Relaxed structures: Sc2VC2

Films of Sc2VC2 were cut with (010) or (110) faces. Each has the bulk's composition, and bare surfaces. Indices refer to the conventional cell of the ordered crystal (C2/c). The in-plane lattice was held at the bulk's, and all atoms relaxed.

Sc2VC2 (C2/c), relaxed in PBEsol (our DFT code):
{"group": "C2/c", "cell": {"a": 5.365, "b": 9.655, "c": 5.341, "beta": 107.02}, "sites": [["C", "8f", 0.2237, 0.4202, 0.5008], ["Sc", "4e", 0, 0.0818, 0.75], ["Sc", "4e", 0, 0.2413, 0.25], ["V", "4e", 0, 0.4529, 0.75]]}

Sc2VC2 (C2/c), relaxed in WC (SIESTA):
{"group": "C2/c", "cell": {"a": 5.379, "b": 9.66, "c": 5.357, "beta": 107.04}, "sites": [["C", "8f", 0.2247, 0.42, 0.501], ["Sc", "4e", 0, 0.082, 0.75], ["Sc", "4e", 0, 0.2415, 0.25], ["V", "4e", 0, 0.4521, 0.75]]}

The (010) surface of Sc2VC2 (C2/c), 9.7 Å film, relaxed in r2SCAN (our DFT code):
20
Lattice="5.3843 0.0003 0 -1.5831 5.1696 0 0 0 22.4865" pbc="T T F"
Sc 3.247 2.585 6.58
C 2.402 1.184 8.01
Sc 0.555 2.585 8.028
C 4.091 3.986 8.01
V 4.038 0 8.396
V 1.346 0 9.171
C -0.329 1.152 9.579
Sc 3.247 2.585 9.623
C 1.438 4.017 9.579
Sc 0.555 2.585 11.153
Sc 4.038 0 11.334
Sc 1.346 0 12.864
C 4.922 1.433 12.908
C 1.572 3.737 12.908
V 3.247 2.585 13.316
V 0.555 2.585 14.091
Sc 4.038 0 14.458
C 2.191 1.401 14.477
C -1.082 3.769 14.477
Sc 1.346 0 15.907

The (010) surface of Sc2VC2 (C2/c), 9.7 Å film, relaxed in PBEsol (our DFT code):
20
Lattice="5.3409 0 0 -1.5706 5.1303 0 0 0 22.4865" pbc="T T F"
Sc 3.22 2.565 6.63
C 2.379 1.177 8.039
C 4.062 3.953 8.039
Sc 0.55 2.565 8.064
V 4.006 0 8.416
V 1.335 0 9.202
C -0.325 1.148 9.601
C 1.425 3.982 9.601
Sc 3.22 2.565 9.651
Sc 0.55 2.565 11.158
Sc 4.006 0 11.329
Sc 1.335 0 12.836
C 4.881 1.417 12.885
C 1.56 3.713 12.885
V 3.22 2.565 13.284
V 0.55 2.565 14.07
Sc 4.006 0 14.422
C 2.177 1.388 14.447
C -1.077 3.742 14.447
Sc 1.335 0 15.857

The (010) surface of Sc2VC2 (C2/c), 9.7 Å film, relaxed in WC (SIESTA):
20
Lattice="5.3567 -0.0006 0 -1.5758 5.1435 0 0 0 22.4865" pbc="T T F"
Sc 3.23 2.571 6.631
C 2.381 1.18 8.031
C 4.078 3.962 8.031
Sc 0.551 2.572 8.06
V 4.018 0 8.407
V 1.339 0 9.208
C -0.328 1.156 9.604
C 1.431 3.988 9.604
Sc 3.23 2.571 9.655
Sc 0.551 2.572 11.159
Sc 4.018 0 11.328
Sc 1.339 0 12.832
C 4.897 1.416 12.883
C 1.562 3.727 12.883
V 3.23 2.571 13.279
V 0.551 2.572 14.08
Sc 4.018 0 14.427
C 2.188 1.391 14.456
C -1.085 3.752 14.456
Sc 1.339 0 15.855

The (110) surface of Sc2VC2 (C2/c), 9.1 Å film, relaxed in r2SCAN (our DFT code):
20
Lattice="5.3843 0.0001 0 -0.7915 5.5203 0 0 0 21.3195" pbc="T T F"
Sc 4.065 0.308 6.413
C 2.467 3.978 7.084
Sc 1.377 2.015 7.285
C -0.39 5.494 7.653
V 4.027 3.859 8.241
V 1.34 4.669 8.492
C 0.378 3.017 8.989
Sc 4.803 0.995 9.528
C 3.038 4.446 9.783
Sc 2.128 2.405 10.313
Sc 4.84 3.773 11.006
C 3.93 1.733 11.536
Sc 2.165 5.184 11.792
C 1.206 3.162 12.33
V 0.244 1.509 12.827
V 2.941 2.32 13.079
C 1.973 0.685 13.666
Sc 0.206 4.164 14.034
C 4.501 2.201 14.235
Sc 3.695 0.351 14.906

The (110) surface of Sc2VC2 (C2/c), 9.1 Å film, relaxed in PBEsol (our DFT code):
20
Lattice="5.3409 0 0 -0.7853 5.4667 0 0 0 21.3195" pbc="T T F"
Sc 3.997 0.376 6.507
C 2.438 3.956 7.096
Sc 1.345 2.021 7.313
C -0.39 5.457 7.676
V 3.997 3.817 8.249
V 1.332 4.642 8.518
C 0.369 2.994 9.009
Sc 4.771 0.986 9.545
C 3.006 4.406 9.792
Sc 2.113 2.371 10.309
Sc 4.799 3.748 11.01
C 3.906 1.713 11.528
Sc 2.141 5.133 11.774
C 1.202 3.125 12.31
V 0.239 1.477 12.801
V 2.915 2.302 13.071
C 1.961 0.661 13.643
Sc 0.225 4.098 14.007
C 4.474 2.163 14.223
Sc 3.699 0.276 14.812

The (110) surface of Sc2VC2 (C2/c), 9.1 Å film, relaxed in WC (SIESTA):
20
Lattice="5.3567 -0.0003 0 -0.7879 5.4718 0 0 0 21.3195" pbc="T T F"
Sc 3.989 0.427 6.55
C 2.445 3.968 7.064
Sc 1.344 2.038 7.32
C 0.397 0.004 7.662
V 4.01 3.816 8.231
V 1.337 4.663 8.51
C 0.369 3.002 9.017
Sc 4.787 0.989 9.55
C 3.017 4.409 9.789
Sc 2.121 2.373 10.306
Sc 4.811 3.751 11.013
C 3.914 1.715 11.531
Sc 2.144 5.135 11.77
C 1.206 3.123 12.302
V 0.238 1.461 12.81
V 2.922 2.308 13.089
C 1.966 0.648 13.658
Sc 0.231 4.087 13.999
C 4.487 2.156 14.256
Sc 3.731 0.225 14.77
